Relaxed point defects in AuCu5Ga2Al4O12 (P2/m)

Each is one defect in a periodic cell, named by the atoms that it adds and removes. Nearby atoms may have rearranged, and its site needn't be the most stable one. Unless it was free, the lattice is the bulk crystal's, which may come from another functional.

N in place of one O atom (Al32Au8Cu40Ga16NO95, charge -1), loosely relaxed in r2SCAN:
192
Lattice="10.018 -8.6747 0.0149 -10.018 -8.6747 -0.0149 -6.6951 0 -11.5151" pbc="T T T"
Cu -6.681 -14.399 -11.513
Cu -9.197 -13.017 -11.517
Cu -4.192 -13.015 -11.506
Cu -11.706 -11.628 -11.518
Cu -6.693 -11.634 -11.512
Cu -1.684 -11.628 -11.505
Cu -14.217 -10.172 -11.521
Cu -9.198 -10.174 -11.514
Cu -4.19 -10.174 -11.508
Au -11.703 -8.675 -11.518
Au -6.694 -8.674 -11.512
Au -1.694 -8.675 -11.504
Cu -14.218 -7.177 -11.521
Cu -9.198 -7.175 -11.515
Cu -4.19 -7.175 -11.508
Cu -11.706 -5.72 -11.518
Cu -6.693 -5.715 -11.512
Cu -1.685 -5.72 -11.505
Cu -9.197 -4.332 -11.517
Cu -4.192 -4.334 -11.506
Cu -6.681 -2.949 -11.512
O -4.211 -15.855 -9.625
O -6.645 -14.354 -9.63
O -9.186 -13.01 -9.621
O -4.171 -13.002 -9.606
O -11.661 -11.636 -9.632
O -6.662 -11.623 -9.624
O -1.661 -11.634 -9.619
O 0.711 -10.151 -9.629
O -9.251 -10.144 -9.634
O -4.249 -10.141 -9.626
N 3.365 -8.675 -9.562
O -9.251 -7.206 -9.634
O -4.249 -7.208 -9.626
O 0.711 -7.198 -9.63
O -11.662 -5.713 -9.632
O -6.662 -5.727 -9.624
O -1.661 -5.715 -9.619
O -9.186 -4.339 -9.621
O -4.171 -4.347 -9.606
O -6.645 -2.995 -9.63
O -4.211 -1.494 -9.626
O -11.637 -8.675 -9.545
O -6.638 -8.675 -9.536
O -1.649 -8.675 -9.527
Ga 2.512 -10.131 -8.701
Ga 2.513 -7.218 -8.701
Al -5.019 -14.435 -8.625
Al -7.521 -13.024 -8.638
Al -2.513 -13.008 -8.63
Al -10.027 -11.597 -8.644
Al -5.022 -11.59 -8.633
Al -0.007 -11.581 -8.628
Ga -12.536 -10.18 -8.645
Ga -7.525 -10.181 -8.636
Ga -2.519 -10.179 -8.627
Al -10.029 -8.675 -8.644
Al -5.023 -8.675 -8.633
Al -0.021 -8.674 -8.628
Al 4.978 -8.675 -8.64
Ga -12.536 -7.169 -8.645
Ga -7.525 -7.168 -8.636
Ga -2.52 -7.169 -8.627
Al -10.027 -5.752 -8.644
Al -5.022 -5.759 -8.633
Al -0.008 -5.768 -8.629
Al -7.521 -4.325 -8.638
Al -2.513 -4.341 -8.63
Al -5.019 -2.914 -8.625
O -13.42 -8.674 -7.756
O -5.861 -12.997 -7.652
O -8.388 -11.636 -7.65
O 1.641 -11.607 -7.658
O -8.414 -8.674 -7.742
O -3.414 -8.674 -7.726
O 1.554 -8.674 -7.702
O -10.8 -7.203 -7.65
O -8.389 -5.713 -7.65
O 1.641 -5.742 -7.658
O -5.861 -4.352 -7.652
O -5.764 -15.849 -7.615
O -3.362 -14.377 -7.638
O -0.849 -13.006 -7.648
O -3.383 -11.627 -7.639
O -10.8 -10.145 -7.65
O -5.799 -10.139 -7.638
O -0.81 -10.148 -7.628
O -5.799 -7.209 -7.638
O -0.81 -7.201 -7.628
O -3.383 -5.721 -7.639
O -0.849 -4.342 -7.648
O -3.362 -2.971 -7.637
O -5.764 -1.5 -7.614
Cu -3.344 -14.389 -5.755
Cu -5.852 -13.01 -5.76
Cu -0.838 -13.004 -5.753
Cu -8.354 -11.639 -5.764
Cu -3.346 -11.626 -5.754
Cu 1.671 -11.605 -5.767
Cu -10.863 -10.177 -5.772
Cu -5.849 -10.172 -5.757
Cu -0.847 -10.169 -5.751
Au -8.35 -8.674 -5.768
Au -3.352 -8.674 -5.752
Cu -10.863 -7.172 -5.772
Cu -5.85 -7.177 -5.758
Cu -0.847 -7.18 -5.751
Cu -8.354 -5.711 -5.764
Cu -3.347 -5.723 -5.754
Cu 1.671 -5.744 -5.767
Cu -5.852 -4.34 -5.76
Cu -0.838 -4.345 -5.753
Cu -3.344 -2.96 -5.755
Au -3.351 0 -5.763
Cu 4.176 -10.184 -5.742
Au 1.639 -8.675 -5.74
Cu 4.175 -7.165 -5.742
O -0.902 -15.87 -3.882
O -3.317 -14.387 -3.868
O -5.839 -13.009 -3.859
O -0.83 -13.007 -3.854
O -8.323 -11.631 -3.877
O -3.314 -11.628 -3.865
O 1.695 -11.632 -3.868
O -5.902 -10.143 -3.875
O -0.898 -10.142 -3.868
O 4.112 -10.145 -3.859
O -5.902 -7.206 -3.876
O -0.898 -7.208 -3.868
O 4.112 -7.205 -3.859
O -8.323 -5.719 -3.877
O -3.314 -5.721 -3.865
O 1.695 -5.718 -3.868
O -5.839 -4.34 -3.859
O -0.83 -4.343 -3.854
O -3.317 -2.962 -3.868
O -0.903 -1.479 -3.882
O -8.287 -8.675 -3.795
O -3.289 -8.675 -3.775
O 1.723 -8.675 -3.764
O 6.726 -8.675 -3.772
Al -1.674 -14.433 -2.879
Al -4.178 -13.011 -2.88
Al 0.832 -13.013 -2.876
Al -6.685 -11.588 -2.883
Al -1.672 -11.589 -2.876
Al 3.335 -11.591 -2.871
Ga -9.19 -10.173 -2.888
Ga -4.178 -10.177 -2.875
Ga 0.834 -10.178 -2.876
Ga 5.844 -10.177 -2.866
Al -11.69 -8.675 -2.902
Al -6.682 -8.675 -2.881
Al -1.672 -8.675 -2.875
Al 3.338 -8.674 -2.868
Ga -9.19 -7.176 -2.889
Ga -4.178 -7.172 -2.875
Ga 0.834 -7.171 -2.876
Ga 5.844 -7.172 -2.866
Al -6.685 -5.761 -2.883
Al -1.672 -5.76 -2.876
Al 3.335 -5.758 -2.871
Al -4.179 -4.338 -2.88
Al 0.832 -4.336 -2.876
Al -1.674 -2.917 -2.879
O -10.077 -8.674 -2.031
O -5.066 -8.674 -1.979
O -0.057 -8.674 -1.972
O 4.952 -8.674 -1.966
O -2.449 -15.878 -1.89
O -0.034 -14.39 -1.891
O -2.517 -13.009 -1.902
O 2.491 -13.011 -1.894
O -5.042 -11.631 -1.892
O -0.031 -11.63 -1.888
O 4.976 -11.632 -1.88
O -7.457 -10.143 -1.893
O -2.448 -10.142 -1.881
O 2.561 -10.145 -1.875
O -7.457 -7.206 -1.893
O -2.448 -7.206 -1.881
O 2.561 -7.203 -1.875
O -5.042 -5.718 -1.892
O -0.031 -5.719 -1.888
O 4.976 -5.716 -1.88
O -2.517 -4.339 -1.902
O 2.491 -4.338 -1.894
O -0.034 -2.959 -1.891
O -2.449 -1.47 -1.89
Cu 7.506 -10.161 0.01
Au 10.017 -8.674 0.016
Cu 7.505 -7.188 0.01

N in place of one O atom (Al32Au8Cu40Ga16NO95, atomic moments summing to 1.1 μB), loosely relaxed in r2SCAN:
192
Lattice="10.018 -8.6747 0.0149 -10.018 -8.6747 -0.0149 -6.6951 0 -11.5151" pbc="T T T"
Cu -6.683 -14.397 -11.513
Cu -9.198 -13.014 -11.517
Cu -4.193 -13.012 -11.506
Cu -11.705 -11.629 -11.518
Cu -6.695 -11.632 -11.512
Cu -1.687 -11.629 -11.505
Cu -14.228 -10.164 -11.521
Cu -9.199 -10.17 -11.516
Cu -4.192 -10.171 -11.508
Au -11.707 -8.674 -11.519
Au -6.694 -8.675 -11.513
Au -1.693 -8.675 -11.505
Au 3.321 -8.674 -11.499
Cu -14.227 -7.185 -11.521
Cu -9.198 -7.179 -11.516
Cu -4.191 -7.178 -11.508
Cu -11.705 -5.72 -11.518
Cu -6.694 -5.717 -11.512
Cu -1.687 -5.72 -11.505
Cu -9.198 -4.334 -11.517
Cu -4.193 -4.337 -11.506
Cu -6.682 -2.952 -11.513
O -4.214 -15.858 -9.631
O -6.647 -14.357 -9.633
O -9.186 -13.011 -9.625
O -4.172 -13.003 -9.61
O -11.663 -11.635 -9.635
O -6.663 -11.622 -9.627
O -1.661 -11.633 -9.621
O 0.714 -10.15 -9.634
O -9.251 -10.143 -9.638
O -4.249 -10.141 -9.63
N 3.363 -8.675 -9.564
O -9.252 -7.206 -9.638
O -4.249 -7.209 -9.629
O 0.714 -7.201 -9.634
O -11.663 -5.715 -9.635
O -6.664 -5.727 -9.627
O -1.661 -5.717 -9.621
O -9.187 -4.339 -9.624
O -4.172 -4.346 -9.609
O -6.647 -2.993 -9.633
O -4.213 -1.491 -9.63
O -11.64 -8.674 -9.549
O -6.639 -8.675 -9.539
O -1.649 -8.675 -9.53
Ga 2.511 -10.133 -8.696
Ga 2.511 -7.215 -8.694
Al -5.021 -14.433 -8.625
Al -7.522 -13.024 -8.639
Al -2.514 -13.009 -8.631
Al -10.028 -11.597 -8.645
Al -5.023 -11.59 -8.633
Al -0.009 -11.582 -8.629
Ga -12.536 -10.181 -8.644
Ga -7.526 -10.182 -8.636
Ga -2.521 -10.18 -8.626
Al -10.03 -8.675 -8.645
Al -5.024 -8.675 -8.633
Al -0.023 -8.674 -8.627
Al 4.977 -8.674 -8.637
Ga -12.536 -7.168 -8.644
Ga -7.526 -7.168 -8.637
Ga -2.521 -7.169 -8.627
Al -10.029 -5.753 -8.645
Al -5.023 -5.759 -8.633
Al -0.009 -5.767 -8.629
Al -7.522 -4.326 -8.639
Al -2.514 -4.34 -8.631
Al -5.021 -2.915 -8.626
O -13.421 -8.674 -7.756
O -5.862 -12.998 -7.653
O -8.389 -11.636 -7.652
O 1.639 -11.606 -7.659
O -10.802 -10.144 -7.651
O -8.415 -8.674 -7.743
O -3.413 -8.674 -7.727
O 1.555 -8.675 -7.702
O -10.802 -7.204 -7.651
O -8.39 -5.712 -7.651
O 1.639 -5.743 -7.659
O -5.862 -4.35 -7.653
O -5.765 -15.852 -7.616
O -3.365 -14.379 -7.639
O -0.851 -13.007 -7.65
O -3.384 -11.628 -7.64
O -5.8 -10.139 -7.639
O -0.809 -10.147 -7.63
O -5.8 -7.209 -7.639
O -0.809 -7.202 -7.63
O -3.384 -5.72 -7.64
O -0.85 -4.342 -7.65
O -3.365 -2.969 -7.639
O -5.767 -1.495 -7.615
Cu -3.346 -14.389 -5.756
Cu -5.854 -13.01 -5.76
Cu -0.84 -13.005 -5.754
Cu -8.355 -11.64 -5.766
Cu -3.349 -11.627 -5.755
Cu 1.669 -11.606 -5.767
Cu -10.864 -10.177 -5.774
Cu -5.851 -10.171 -5.758
Cu -0.847 -10.169 -5.753
Au -8.351 -8.675 -5.77
Au -3.353 -8.675 -5.753
Cu -10.866 -7.173 -5.775
Cu -5.852 -7.179 -5.758
Cu -0.848 -7.18 -5.753
Cu -8.354 -5.709 -5.766
Cu -3.346 -5.722 -5.755
Cu 1.669 -5.743 -5.767
Cu -5.851 -4.34 -5.76
Cu -0.837 -4.345 -5.754
Cu -3.343 -2.961 -5.756
Au -3.352 0 -5.763
Cu 4.179 -10.184 -5.743
Au 1.641 -8.676 -5.74
Cu 4.175 -7.165 -5.743
O -0.905 -15.871 -3.884
O -3.317 -14.39 -3.868
O -5.839 -13.01 -3.859
O -0.83 -13.008 -3.854
O -8.324 -11.63 -3.878
O -3.315 -11.629 -3.865
O 1.695 -11.631 -3.868
O -5.905 -10.143 -3.875
O -0.899 -10.142 -3.87
O 4.112 -10.144 -3.86
O -5.905 -7.206 -3.875
O -0.899 -7.208 -3.869
O 4.112 -7.207 -3.86
O -8.324 -5.719 -3.878
O -3.315 -5.721 -3.865
O 1.695 -5.719 -3.868
O -5.839 -4.339 -3.859
O -0.83 -4.342 -3.854
O -3.317 -2.96 -3.867
O -0.906 -1.478 -3.883
O -8.289 -8.675 -3.797
O -3.291 -8.675 -3.776
O 1.723 -8.675 -3.766
O 6.725 -8.675 -3.773
Al -1.675 -14.431 -2.88
Al -4.18 -13.011 -2.88
Al 0.831 -13.012 -2.876
Al -6.686 -11.589 -2.883
Al -1.673 -11.589 -2.876
Al 3.334 -11.591 -2.871
Ga -9.193 -10.174 -2.896
Ga -4.179 -10.178 -2.878
Ga 0.833 -10.178 -2.878
Ga 5.842 -10.177 -2.869
Al -11.69 -8.675 -2.905
Al -6.684 -8.675 -2.884
Al -1.673 -8.675 -2.876
Al 3.336 -8.674 -2.869
Ga -9.193 -7.176 -2.896
Ga -4.179 -7.171 -2.878
Ga 0.833 -7.171 -2.879
Ga 5.842 -7.172 -2.869
Al -6.686 -5.76 -2.883
Al -1.673 -5.76 -2.877
Al 3.334 -5.758 -2.871
Al -4.179 -4.338 -2.879
Al 0.831 -4.337 -2.876
Al -1.674 -2.918 -2.88
O -10.077 -8.674 -2.029
O -5.069 -8.674 -1.977
O -0.057 -8.674 -1.972
O 4.953 -8.675 -1.964
O -2.449 -15.881 -1.885
O -0.034 -14.392 -1.889
O -2.517 -13.01 -1.899
O 2.49 -13.011 -1.89
O -5.044 -11.63 -1.89
O -0.031 -11.629 -1.885
O 4.976 -11.63 -1.877
O -7.462 -10.14 -1.889
O -2.451 -10.142 -1.879
O 2.56 -10.144 -1.872
O -7.463 -7.207 -1.888
O -2.451 -7.207 -1.879
O 2.56 -7.205 -1.872
O -5.044 -5.719 -1.89
O -0.031 -5.72 -1.885
O 4.976 -5.719 -1.878
O -2.518 -4.339 -1.898
O 2.49 -4.337 -1.891
O -0.034 -2.957 -1.889
O -2.449 -1.468 -1.884
Cu 7.507 -10.154 0.011
Cu 7.51 -7.196 0.01

N in place of one O atom (Al32Au8Cu40Ga16NO95, charge +1), relaxed in r2SCAN:
192
Lattice="10.018 -8.6747 0.0149 -10.018 -8.6747 -0.0149 -6.6951 0 -11.5151" pbc="T T T"
Cu -4.191 -13.01 -11.509
Cu -11.703 -11.632 -11.52
Cu -6.695 -11.631 -11.513
Cu -1.688 -11.63 -11.504
Cu -9.199 -10.169 -11.517
Cu -4.192 -10.168 -11.508
Au -11.706 -8.674 -11.521
Au -6.694 -8.675 -11.513
Au -1.694 -8.675 -11.504
Cu -9.197 -7.181 -11.517
Cu -4.191 -7.18 -11.508
Cu -11.703 -5.718 -11.519
Cu -6.692 -5.717 -11.514
Cu -1.689 -5.72 -11.504
Cu -9.2 -4.336 -11.517
Cu -4.192 -4.339 -11.509
O -4.217 -15.859 -9.635
O -6.647 -14.359 -9.636
O -9.186 -13.013 -9.625
O -4.174 -13.007 -9.613
O -11.664 -11.635 -9.636
O -6.661 -11.626 -9.628
O -1.66 -11.634 -9.62
O 0.713 -10.151 -9.639
O -9.252 -10.144 -9.64
O -4.248 -10.142 -9.63
N 3.364 -8.675 -9.568
O -9.253 -7.206 -9.64
O -4.249 -7.208 -9.63
O 0.713 -7.201 -9.638
O -11.664 -5.715 -9.636
O -6.663 -5.724 -9.628
O -1.661 -5.716 -9.62
O -9.186 -4.338 -9.624
O -4.175 -4.343 -9.613
O -6.648 -2.991 -9.636
O -4.217 -1.491 -9.634
O -11.641 -8.675 -9.55
O -6.638 -8.675 -9.54
O -1.645 -8.676 -9.531
Ga 2.507 -10.136 -8.697
Ga 2.508 -7.214 -8.696
Al -5.022 -14.434 -8.627
Al -7.523 -13.023 -8.639
Al -2.515 -13.01 -8.631
Al -10.028 -11.596 -8.646
Al -5.023 -11.592 -8.634
Al -0.009 -11.583 -8.629
Ga -12.535 -10.18 -8.647
Ga -7.526 -10.181 -8.639
Ga -2.521 -10.179 -8.626
Al -10.029 -8.675 -8.646
Al -5.024 -8.674 -8.633
Al -0.021 -8.675 -8.628
Al 4.98 -8.674 -8.637
Ga -12.535 -7.169 -8.647
Ga -7.526 -7.168 -8.639
Ga -2.521 -7.17 -8.627
Al -10.029 -5.753 -8.645
Al -5.023 -5.757 -8.634
Al -0.009 -5.767 -8.629
Al -7.523 -4.327 -8.639
Al -2.516 -4.339 -8.632
Al -5.022 -2.915 -8.628
O -13.422 -8.674 -7.752
O -5.863 -13.001 -7.652
O -8.39 -11.636 -7.651
O 1.64 -11.605 -7.654
O -10.803 -10.143 -7.651
O -8.415 -8.674 -7.742
O -3.413 -8.674 -7.726
O 1.558 -8.675 -7.702
O -10.803 -7.205 -7.65
O 1.641 -5.743 -7.655
O -5.864 -4.346 -7.652
O -0.851 -4.342 -7.651
O -5.767 -15.854 -7.616
O -3.369 -14.382 -7.639
O -0.851 -13.007 -7.65
O -3.384 -11.629 -7.638
O -5.8 -10.141 -7.638
O -0.805 -10.145 -7.627
O -5.8 -7.207 -7.639
O -0.806 -7.204 -7.628
O -8.39 -5.712 -7.65
O -3.384 -5.719 -7.639
O -3.37 -2.965 -7.639
O -5.77 -1.493 -7.616
Cu -3.345 -14.39 -5.756
Cu -5.853 -13.01 -5.758
Cu -0.841 -13.007 -5.755
Cu -8.356 -11.639 -5.766
Cu -3.349 -11.63 -5.754
Cu 1.669 -11.609 -5.763
Cu -10.864 -10.174 -5.776
Cu -5.851 -10.168 -5.759
Cu -0.846 -10.169 -5.75
Au -8.351 -8.674 -5.77
Au -3.352 -8.675 -5.752
Cu -10.868 -7.175 -5.776
Cu -5.854 -7.179 -5.76
Cu -0.848 -7.181 -5.751
Cu -8.352 -5.709 -5.766
Cu -3.348 -5.719 -5.755
Cu 1.669 -5.741 -5.764
Cu -5.851 -4.34 -5.759
Cu -0.838 -4.341 -5.756
Cu -3.346 -2.96 -5.756
Au -3.353 0 -5.764
Cu 4.182 -10.186 -5.741
Au 1.645 -8.676 -5.747
Cu 4.175 -7.167 -5.74
O -0.906 -15.873 -3.886
O -3.316 -14.392 -3.868
O -5.839 -13.012 -3.861
O -0.829 -13.01 -3.857
O -8.323 -11.631 -3.879
O -3.314 -11.632 -3.867
O 1.697 -11.63 -3.868
O -5.905 -10.144 -3.878
O -0.897 -10.143 -3.87
O 4.111 -10.144 -3.863
O -5.906 -7.205 -3.878
O -0.898 -7.207 -3.87
O 4.11 -7.208 -3.862
O -8.323 -5.719 -3.879
O -3.315 -5.719 -3.867
O 1.696 -5.72 -3.868
O -5.839 -4.338 -3.861
O -0.831 -4.341 -3.857
O -3.316 -2.959 -3.868
O -0.907 -1.478 -3.885
O -8.29 -8.675 -3.8
O -3.29 -8.675 -3.777
O 1.723 -8.676 -3.769
O 6.724 -8.676 -3.771
Al -1.674 -14.432 -2.881
Al -4.18 -13.012 -2.879
Al 0.83 -13.012 -2.877
Al -6.685 -11.589 -2.884
Al -1.673 -11.592 -2.877
Al 3.336 -11.592 -2.87
Ga -9.192 -10.173 -2.898
Ga -4.179 -10.179 -2.878
Ga 0.833 -10.178 -2.874
Ga 5.84 -10.179 -2.867
Al -11.69 -8.675 -2.905
Al -6.684 -8.674 -2.886
Al -1.673 -8.675 -2.876
Al 3.337 -8.675 -2.868
Ga -9.193 -7.176 -2.899
Ga -4.179 -7.17 -2.879
Ga 0.832 -7.171 -2.875
Ga 5.839 -7.171 -2.868
Al -6.684 -5.759 -2.884
Al -1.673 -5.758 -2.877
Al 3.335 -5.758 -2.87
Al -4.18 -4.337 -2.879
Al 0.83 -4.337 -2.878
Al -1.674 -2.918 -2.881
O -10.077 -8.674 -2.022
O -5.069 -8.674 -1.98
O -0.057 -8.674 -1.972
O 4.953 -8.675 -1.964
O -2.449 -15.883 -1.889
O -0.033 -14.394 -1.89
O -2.517 -13.012 -1.899
O 2.489 -13.012 -1.892
O -5.044 -11.631 -1.891
O -0.031 -11.631 -1.885
O 4.976 -11.631 -1.875
O -7.463 -10.14 -1.891
O -2.449 -10.143 -1.882
O 2.561 -10.144 -1.873
O -7.464 -7.207 -1.891
O -2.45 -7.205 -1.881
O 2.561 -7.205 -1.873
O -5.044 -5.717 -1.89
O -0.032 -5.718 -1.886
O 4.976 -5.718 -1.877
O -2.517 -4.336 -1.898
O 2.489 -4.337 -1.893
O -0.034 -2.954 -1.89
O -2.449 -1.466 -1.887
Cu 0.013 -14.399 -0.002
Cu -2.504 -13.014 -0.003
Cu -7.531 -10.16 -0.011
Cu 7.503 -10.15 0.006
Au 10.016 -8.674 0.016
Cu -7.528 -7.19 -0.01
Cu 7.508 -7.201 0.006
Cu 0.015 -2.952 -0.002
